Relaxed point defects in ScNb4Ge3 (I4/mcm)

Each is one defect in a periodic cell, named by the atoms that it adds and removes. Nearby atoms may have rearranged, and its site needn't be the most stable one. Unless it was free, the lattice is the bulk crystal's, which may come from another functional.

One Sc vacancy (Ge18Nb24Sc5, net moment 0.7 μB), relaxed in r2SCAN:
47
Lattice="0 10.297 0 -10.297 0 0 5.1485 -5.1485 7.6653" pbc="T T T"
Nb -9.475 2.222 0.018
Nb -7.371 4.327 0.018
Nb -2.926 5.97 0.018
Nb -0.822 8.075 0.018
Ge -1.732 3.416 0.081
Ge -8.565 6.881 0.081
Sc -5.148 0 1.278
Ge 0 0 1.278
Ge -5.148 5.148 1.278
Nb -0.822 2.222 2.538
Ge -8.565 3.416 2.474
Nb -2.926 4.327 2.538
Nb -7.371 5.97 2.538
Ge -1.732 6.881 2.474
Nb 0.822 8.075 2.538
Ge -6.825 -1.677 2.589
Nb -2.255 -0.778 2.575
Nb -8.042 0.778 2.575
Ge -3.472 1.677 2.589
Nb -5.927 2.893 2.575
Nb -4.37 7.404 2.575
Sc 0 5.148 3.418
Ge 0 0 3.842
Ge -5.148 5.148 3.842
Sc -5.148 0 3.916
Ge -1.655 3.494 5.007
Ge 1.655 6.803 5.007
Nb -0.82 -2.258 5.07
Nb 0.82 2.258 5.07
Nb 2.89 4.328 5.07
Nb -2.89 5.969 5.07
Nb -5.969 -2.89 5.15
Ge -3.494 -1.655 5.213
Nb 2.258 -0.82 5.15
Nb -2.258 0.82 5.15
Ge 3.494 1.655 5.213
Nb -4.328 2.89 5.15
Sc 0 5.148 6.304
Ge 0 0 6.379
Ge -5.148 5.148 6.379
Sc -5.148 0 6.802
Nb 2.893 -4.37 7.645
Ge -1.677 -3.472 7.631
Nb 0.778 -2.255 7.645
Nb -0.778 2.255 7.645
Ge 1.677 3.472 7.631
Nb -2.893 4.37 7.645

One Nb vacancy (Ge18Nb23Sc6, net moment 2.1 μB), relaxed in r2SCAN:
47
Lattice="0 10.297 0 -10.297 0 0 5.1485 -5.1485 7.6653" pbc="T T T"
Nb -2.247 0.787 0
Ge -6.87 1.68 0
Nb -4.345 2.904 0
Ge -1.712 3.433 0
Nb -7.351 4.351 0
Nb -2.918 5.95 0
Ge -8.618 6.829 0
Nb -5.967 7.389 0
Nb -0.785 8.099 0
Ge -3.448 8.614 0
Nb -8.045 9.459 0
Ge 0.051 0.136 1.244
Sc -5.142 0.012 1.264
Ge -5.151 5.149 1.275
Sc -0.01 5.125 1.272
Nb -2.226 -0.798 2.525
Nb -5.971 2.901 2.507
Nb -2.889 4.345 2.544
Ge -1.692 6.847 2.54
Nb -4.355 7.394 2.535
Nb 0.791 8.068 2.515
Ge -6.852 -1.681 2.552
Nb -8.05 0.82 2.574
Ge -3.449 1.7 2.566
Nb -0.783 2.247 2.636
Nb -7.392 5.958 2.559
Ge 1.697 3.466 2.672
Sc -5.161 0.022 3.833
Ge 0.004 -0.03 3.835
Ge -5.144 5.119 3.83
Sc -0.012 5.17 3.832
Nb -5.932 -2.901 5.029
Ge -3.452 -1.683 4.993
Nb 2.259 -0.804 5.121
Nb -2.244 0.809 5.106
Ge -6.84 1.699 5.125
Nb 0.794 2.246 5.13
Ge -1.704 3.468 5.113
Nb 2.922 4.35 5.14
Nb -2.902 5.968 5.091
Ge 1.7 6.849 5.099
Nb -0.822 -2.248 5.159
Nb -4.357 2.919 5.15
Sc -5.158 -0.023 6.394
Ge -0.002 0.001 6.39
Sc 0.007 5.161 6.401
Ge -5.097 5.285 6.421

One Ge vacancy (Ge17Nb24Sc6, net moment 2.1 μB), relaxed in r2SCAN:
47
Lattice="0 10.297 0 -10.297 0 0 5.1485 -5.1485 7.6653" pbc="T T T"
Nb -4.341 2.918 0.004
Nb -7.379 4.341 0.004
Nb -2.918 5.956 0.004
Nb -5.956 7.379 0.004
Nb -2.214 0.794 0.072
Nb -9.503 2.214 0.072
Nb -0.794 8.083 0.072
Nb -8.083 9.503 0.072
Sc -5.148 0 1.278
Ge -5.148 5.148 1.278
Sc 0 5.148 1.278
Nb -2.214 -0.794 2.483
Nb -8.083 0.794 2.483
Nb -0.794 2.214 2.483
Nb 0.794 8.083 2.483
Ge -6.841 -1.686 2.571
Ge -3.456 1.686 2.571
Nb -5.956 2.918 2.551
Ge 1.686 3.456 2.571
Nb -2.918 4.341 2.551
Nb -7.379 5.956 2.551
Ge -1.686 6.841 2.571
Nb -4.341 7.379 2.551
Ge 0 0 3.67
Sc -5.148 0 3.829
Sc 0 5.148 3.829
Ge -5.148 5.148 3.878
Nb -5.952 -2.913 5.11
Nb -0.804 -2.236 5.111
Ge -3.452 -1.696 5.11
Nb 2.236 -0.804 5.111
Nb -2.236 0.804 5.111
Ge -6.845 1.696 5.11
Nb 0.804 2.236 5.111
Nb -4.345 2.913 5.11
Ge -1.696 3.452 5.11
Nb 2.913 4.345 5.11
Nb -2.913 5.952 5.11
Ge 1.696 6.845 5.11
Ge 0 0 6.343
Sc -5.148 0 6.391
Sc 0 5.148 6.391
Ge -5.148 5.148 6.551
Ge -1.693 -3.463 7.65
Ge 3.463 -1.693 7.65
Ge -3.463 1.693 7.65
Ge 1.693 3.463 7.65
